Relaxed surfaces of Ca2CrRe2O12 (Pba2)

Miller indices refer to the conventional cell with roughly a = 10.4 Å, b = 10.4 Å, c = 10.8 Å. A slab's termination, or an adsorbate's site, needn't be the most stable one. Unless it was free, the lattice is the bulk crystal's, which may come from another functional.

A (110) slab (16 Ca, 8 Cr, 96 O and 16 Re atoms), relaxed in r2SCAN with the first 78 atoms held:
136
Lattice="10.7174 0 0 0 14.5742 0 0 0 32.0602" pbc="T T F"
O 0.94 2.605 12.015
O 0.942 9.607 12.148
O 7.82 1.698 12.284
Re 10.682 3.992 12.308
O 7.309 5.033 12.383
O 7.309 9.943 12.391
Re 10.682 10.983 12.466
O 7.82 13.278 12.49
O 0.942 5.369 12.626
O 0.94 12.37 12.759
O 3.368 1.205 13.365
O 3.368 8.48 13.377
O 5.265 13.347 13.621
O 9.626 3.729 13.655
Ca 2.902 13.383 13.739
Re 6.931 5.926 13.811
Ca 2.902 6.155 13.797
O 5.265 6.274 13.832
O 7.82 7.405 13.885
O 9.699 10.673 13.853
O 3.12 3.801 13.967
Re 6.931 13.373 13.969
O 3.449 11.039 14.123
O 5.5 2.621 14.27
Cr 3.859 2.414 14.402
Ca 7.735 2.57 14.536
O 0.942 14.565 14.509
Cr 3.859 9.533 14.572
Ca 7.735 9.67 14.726
O 7.309 0.239 14.842
O 0.94 7.149 14.796
O 5.5 9.404 14.781
O 7.349 12.022 14.981
O 7.349 4.931 15.175
O 9.699 1.711 15.551
Re 10.682 0.328 15.881
O 3.449 1.985 15.914
O 9.626 8.805 15.897
O 3.12 9.118 15.965
O 3.449 5.804 16.147
O 3.12 13.245 16.095
Re 10.682 7.461 16.179
O 9.626 13.558 16.163
O 9.699 6.078 16.509
O 7.349 2.858 16.885
O 7.349 10.341 17.079
O 7.309 7.55 17.218
O 0.94 0.64 17.264
Ca 7.735 12.694 17.334
O 5.5 12.959 17.279
Ca 7.735 5.219 17.524
Cr 3.859 12.83 17.488
O 0.942 7.798 17.551
Cr 3.859 5.375 17.659
O 5.5 5.168 17.79
O 3.449 11.325 17.937
O 3.12 3.988 18.093
Re 6.931 8.991 18.092
O 7.82 0.384 18.175
O 5.265 1.515 18.228
Re 6.931 1.863 18.249
O 9.699 11.69 18.207
Ca 2.902 1.634 18.263
Ca 2.902 8.98 18.321
O 9.626 4.06 18.405
O 5.265 9.017 18.44
O 3.368 6.584 18.695
O 3.368 13.884 18.683
O 0.94 9.993 19.302
O 0.942 2.42 19.434
O 7.82 9.085 19.57
Re 10.682 11.38 19.594
O 7.309 2.756 19.678
O 7.309 12.42 19.669
Re 10.682 3.797 19.752
O 7.82 6.091 19.776
O 0.942 12.756 19.912
O 0.94 5.184 20.045
O 10.363 1.046 7.53
O 3.082 5.866 8.913
O 3.876 12.92 8.964
Re 10.458 0.561 9.158
O 9.799 13.529 9.325
O 7.468 10.238 9.584
O 1.39 0.661 9.703
O 7.266 3.086 9.771
O 7.239 0.185 9.856
O 9.498 1.624 10.125
Ca 7.591 5.313 10.136
O 5.437 5.567 10.084
Ca 7.815 12.547 10.214
Cr 3.782 5.429 10.266
Cr 4.032 12.463 10.469
Re 7.024 1.663 10.736
O 3.359 3.891 10.655
O 7.777 7.675 10.703
O 5.273 8.89 10.718
O 3.202 11.051 10.724
O 5.652 12.196 10.783
O 9.713 4.423 10.931
Re 6.955 9.201 10.861
Ca 2.99 1.568 11.148
O 5.348 1.672 11.097
O 9.644 11.273 11.117
Ca 3.003 8.849 11.221
O 3.28 6.517 11.461
O 3.419 13.685 11.455
O 3.28 1.272 20.599
O 3.419 8.678 20.605
Ca 3.003 13.514 20.839
Ca 2.99 6.221 20.912
O 9.644 11.09 20.943
O 5.348 6.117 20.963
O 9.713 3.366 21.129
Re 6.955 13.162 21.199
Re 7.024 6.127 21.324
O 5.652 10.167 21.277
O 3.202 11.312 21.336
O 5.273 13.473 21.342
O 7.777 0.114 21.357
O 3.359 3.898 21.405
Cr 4.032 9.9 21.591
Cr 3.782 2.36 21.794
Ca 7.815 9.816 21.846
Ca 7.591 2.476 21.924
O 9.498 6.165 21.935
O 5.437 2.222 21.976
O 7.239 7.604 22.204
O 7.266 4.703 22.289
O 1.39 7.128 22.357
O 7.468 12.125 22.477
O 9.799 8.835 22.735
Re 10.458 7.228 22.902
O 3.082 1.923 23.147
O 3.876 9.443 23.096
O 10.363 6.743 24.53

A (111) slab (16 Ca, 8 Cr, 96 O and 16 Re atoms), relaxed in r2SCAN with the first 65 atoms held:
136
Lattice="14.5742 0 0 -7.1867 12.9597 0 0 0 29.1694" pbc="T T F"
O 1.816 1.797 11.946
O -6.295 12.205 11.908
O 1.004 12.198 11.918
O 9.607 1.51 12.368
O 13.26 1.07 12.598
O 11.917 3.548 12.659
O 5.758 0.951 12.773
O 4.434 3.439 12.819
O 7.225 3.328 12.912
O -1.51 6.242 12.878
O 5.97 5.987 13.123
O 0.21 8.449 13.118
Ca 2.081 3.615 13.248
O 1.217 5.837 13.342
Re 5.784 2.524 13.422
Ca 9.556 3.508 13.405
O 7.626 8.285 13.354
O -1.004 11.098 13.536
O 6.295 11.091 13.546
Re 12.912 2.436 13.552
Ca 1.392 10.503 13.583
Ca 8.62 10.47 13.631
O 8.697 5.703 13.669
Re -0.127 6.87 13.703
Re 7.314 6.702 13.95
O -3.6 10.554 13.895
O -0.183 3.213 13.991
O 3.736 10.739 14.208
Cr -2.213 10.921 14.669
Cr 5.242 10.825 14.81
O 1.428 12.523 14.813
O 2.355 1.95 14.939
O 12.019 1.945 14.946
O -6.073 12.404 14.988
O 5.69 2.429 15.145
O 3.085 4.749 15.074
O 10.715 4.577 15.196
O 8.684 2.313 15.315
O -0.439 6.898 15.395
O 5.657 9.431 15.547
O -2.42 12.352 15.483
O 6.977 6.739 15.634
O 1.53 9.358 15.654
O -1.785 9.732 15.689
Re 1.462 0.834 15.908
O 8.971 9.601 15.882
O 5.371 12.065 15.905
Re 8.589 0.746 16.038
O -0.018 1.528 16.469
Re 3.395 4.782 16.774
Re 10.978 4.693 16.905
O 7.149 0.567 16.973
Ca 4.818 1.092 16.959
O 9.939 0.522 17.111
Ca 12.292 0.985 17.117
O 4.782 5.752 17.08
O -2.219 5.68 17.191
Cr 1.945 9.186 17.221
O 2.456 0.413 17.271
O 3.658 3.15 17.294
Ca -1.433 7.959 17.324
O -3.787 8.235 17.306
Ca 5.795 7.926 17.373
O 3.451 8.594 17.362
Cr 9.4 9.09 17.362
O 11.288 1.726 7.75
O 6.728 1.951 7.786
O -0.563 2.055 7.83
Ca 9.012 1.724 8.01
O 4.013 1.91 8.005
Ca 1.72 1.841 8.055
O 1.656 4.084 8.563
Cr 12.614 1.961 8.712
O 8.702 3.855 8.711
Cr 5.447 1.943 8.825
O -4.12 9.293 8.83
O 9.437 6.507 8.917
O 3.227 9.285 9.024
O 1.613 6.753 9.381
O 12.379 3.364 9.55
O 1.753 0.39 9.662
O 5.598 0.615 9.749
O 12.779 0.716 9.744
O 5.481 3.282 9.799
Re 8.794 5.204 9.787
O 9.147 0.643 9.87
Re 1.49 5.151 9.918
O 7.239 5.653 10.393
Re -3.526 8.978 10.391
O -2.961 7.321 10.487
O 4.342 7.234 10.608
Re 3.881 8.923 10.551
O -0.037 4.913 10.692
O -2.175 10.036 10.67
O 5.307 9.895 10.764
Ca -2.344 5.163 10.962
O 2.746 4.784 11.077
O 9.861 4.796 11.117
Ca 5.106 5.12 11.127
Cr 2.004 0.297 11.284
Cr 9.45 0.184 11.413
Ca 5.934 12.025 11.435
O -4.783 9.278 11.533
Ca -1.419 12.031 11.472
O 3.621 12.27 11.495
O -3.712 12.677 11.592
O 2.709 9.283 11.766
O 11.299 3.089 17.495
O 2.035 5.398 17.583
O 9.591 5.3 17.671
O 0.814 8.226 17.912
O 8.127 8.219 17.924
O 1.871 10.695 17.932
O -4.908 10.396 18.363
O 5.923 2.338 18.649
O -2.431 12.395 18.669
O -1.651 9.676 18.935
O 13.443 1.666 18.99
O 5.654 9.64 18.983
O 4.493 12.233 19.18
Ca 2.103 12.33 19.294
Ca -4.887 12.236 19.459
O 7.318 11.825 19.611
Re -1.682 11.203 19.719
O 8.318 1.341 19.834
Re 5.732 11.144 19.817
O -0.052 11.608 20.146
O 1.457 1.253 20.187
Re 6.752 2.085 20.157
Re -0.182 1.847 20.447
O -0.13 3.486 20.892
O 6.956 3.567 20.966
O 5.798 1.026 21.109
O -2.748 11.091 21.055
O 5.416 10.84 21.452
O 13.638 0.951 21.691

A (010) slab (8 Ca, 4 Cr, 48 O and 8 Re atoms), relaxed in r2SCAN with the first 32 atoms held:
68
Lattice="10.3763 0 0 0 10.7174 0 0 0 27.7695" pbc="T T F"
Re 5.3 3.786 11.774
Ca 5.147 7.815 11.945
O 3.737 9.778 11.932
O 5.038 5.453 12.003
O 6.939 3.409 12.164
O 6.529 9.775 12.227
O 1.785 1.092 12.31
O 10.238 3.369 12.548
O 1.515 7.597 12.482
O 8.935 7.269 12.627
O 8.485 1.018 12.692
O 4.195 2.897 12.76
O 2.143 5.218 13.526
Ca 1.992 2.983 13.751
Cr 2.197 6.859 13.765
O 3.787 7.349 13.876
O 6.59 7.349 13.893
Ca 8.384 2.983 14.018
Cr 8.179 6.859 14.005
O 8.234 5.218 14.243
O 6.182 2.897 15.009
O 1.891 1.018 15.077
O 1.441 7.269 15.142
O 0.138 3.369 15.222
O 8.861 7.597 15.288
O 8.591 1.092 15.459
O 3.847 9.775 15.543
O 3.437 3.409 15.606
O 5.339 5.453 15.766
Ca 5.23 7.815 15.825
O 6.639 9.778 15.838
Re 5.076 3.786 15.996
O 7.052 5.383 8.164
O 8.751 7.257 9.185
Ca 7.371 3.396 9.306
Cr 7.416 6.359 9.439
O 9.638 3.079 9.756
O 3.255 0.91 9.914
O 6.161 7.298 9.957
O 5.139 3.419 10.092
O 7.055 1.128 10.274
O 1.335 9.678 10.434
O 7.76 5.227 10.585
O 1.907 3.397 10.681
O 0.262 5.574 10.699
O 8.911 9.791 10.737
Re 0.292 3.873 10.92
Ca 10.244 7.867 10.88
Re 2.516 0.012 11.154
Re 7.721 0.064 11.479
Re 2.655 0.064 16.291
Re 7.86 0.012 16.615
Re 10.084 3.873 16.85
Ca 0.133 7.867 16.889
O 1.465 9.791 17.032
O 8.47 3.397 17.088
O 10.114 5.574 17.07
O 2.617 5.227 17.185
O 9.041 9.678 17.335
O 3.321 1.128 17.496
O 5.237 3.419 17.678
O 4.215 7.298 17.813
O 7.122 0.91 17.855
O 0.738 3.079 18.014
Cr 2.96 6.359 18.33
Ca 3.005 3.396 18.463
O 1.625 7.257 18.584
O 3.324 5.383 19.605

A (100) slab (8 Ca, 4 Cr, 48 O and 8 Re atoms), relaxed in r2SCAN with the first 32 atoms held:
68
Lattice="10.2343 0 0 0 10.7174 0 0 0 27.3832" pbc="T T F"
Cr 10.114 3.859 11.494
O 9.876 5.5 11.549
Ca 10.101 7.735 11.699
O 1.193 9.699 11.801
O 6.838 7.309 11.941
O 8.66 9.626 11.906
O 3.164 0.94 12.241
O 8.831 3.12 12.177
O 1.258 3.449 12.251
O 5.109 3.368 12.29
O 6.775 0.942 12.351
O 3.992 7.82 12.698
O 3.236 5.265 13.541
Ca 3.177 2.902 13.65
Re 7.228 6.931 13.579
O 1.337 7.349 13.554
Ca 7.057 2.902 13.733
O 6.999 5.265 13.842
Re 3.006 6.931 13.804
O 8.897 7.349 13.829
O 6.242 7.82 14.685
O 3.459 0.942 15.032
O 7.07 0.94 15.143
O 5.126 3.368 15.093
O 8.977 3.449 15.133
O 1.403 3.12 15.206
O 3.396 7.309 15.443
O 1.574 9.626 15.477
O 9.042 9.699 15.582
Ca 0.134 7.735 15.684
O 0.358 5.5 15.834
Cr 0.12 3.859 15.889
O 1.438 7.561 6.997
O 2.041 5.155 8.279
Re 2.118 6.887 8.396
O 3.778 7.384 8.507
Ca 2.137 3.176 9.445
O 4.321 3.084 9.745
O 1.826 0.883 9.769
O 1.244 7.458 9.794
O 8.247 0.863 9.934
O 0.016 3.423 9.922
O 6.526 4.5 10.327
O 3.602 9.532 10.419
O 6.309 9.612 10.383
Ca 4.989 7.637 10.496
Cr 5.062 4.122 10.801
O 4.155 5.527 10.858
Re 2.446 10.629 11.064
Re 7.486 10.654 11.134
Re 2.748 10.654 16.249
Re 7.788 10.629 16.32
O 6.08 5.527 16.526
Cr 5.173 4.122 16.582
Ca 5.245 7.637 16.887
O 6.632 9.532 16.965
O 3.925 9.612 17
O 3.708 4.5 17.056
O 1.988 0.863 17.449
O 10.218 3.423 17.461
O 8.409 0.883 17.614
O 5.913 3.084 17.638
O 8.99 7.458 17.589
Ca 8.097 3.176 17.938
O 6.457 7.384 18.876
Re 8.116 6.887 18.988
O 8.193 5.155 19.105
O 8.796 7.561 20.386
